Relaxed crystal structures

TbCr2Si2C (P4/mmm), relaxed in r2SCAN:
{"group": "P4/mmm", "cell": {"a": 3.95, "c": 5.352}, "sites": [["Tb", "1a", 0, 0, 0], ["Cr", "2e", 0, 0.5, 0.5], ["Si", "2h", 0.5, 0.5, 0.2226], ["C", "1b", 0, 0, 0.5]]}

CaEuAgSi3 (Fmmm), relaxed in r2SCAN:
{"group": "Fmmm", "cell": {"a": 8.325, "b": 8.727, "c": 14.426}, "sites": [["Ca", "8f", 0.25, 0.25, 0.25], ["Eu", "8h", 0, 0.2458, 0], ["Ag", "8i", 0, 0, 0.3315], ["Si", "8i", 0, 0, 0.1615], ["Si", "16n", 0.2448, 0, 0.0812]]}

EuOsSi2 (P21/m), relaxed in r2SCAN:
{"group": "P2_1/m", "cell": {"a": 4.539, "b": 4.071, "c": 8.243, "beta": 102.3}, "sites": [["Eu", "2e", 0.0813, 0.25, 0.1969], ["Os", "2e", 0.3819, 0.25, 0.612], ["Si", "2e", 0.463, 0.25, 0.907], ["Si", "2e", 0.8345, 0.25, 0.5064]]}

EuRuSi2 (P21/m), relaxed in r2SCAN:
{"group": "P2_1/m", "cell": {"a": 4.536, "b": 4.017, "c": 8.297, "beta": 102.42}, "sites": [["Eu", "2e", 0.0803, 0.25, 0.1965], ["Ru", "2e", 0.3809, 0.25, 0.6119], ["Si", "2e", 0.4645, 0.25, 0.9083], ["Si", "2e", 0.8324, 0.25, 0.5083]]}

TbMnSi2 (Cmcm), relaxed in r2SCAN:
{"group": "Cmcm", "cell": {"a": 3.937, "b": 17.401, "c": 3.931}, "sites": [["Tb", "4c", 0, 0.1008, 0.25], ["Mn", "4c", 0, 0.7494, 0.25], ["Si", "4c", 0, 0.3264, 0.25], ["Si", "4c", 0, 0.4644, 0.25]]}
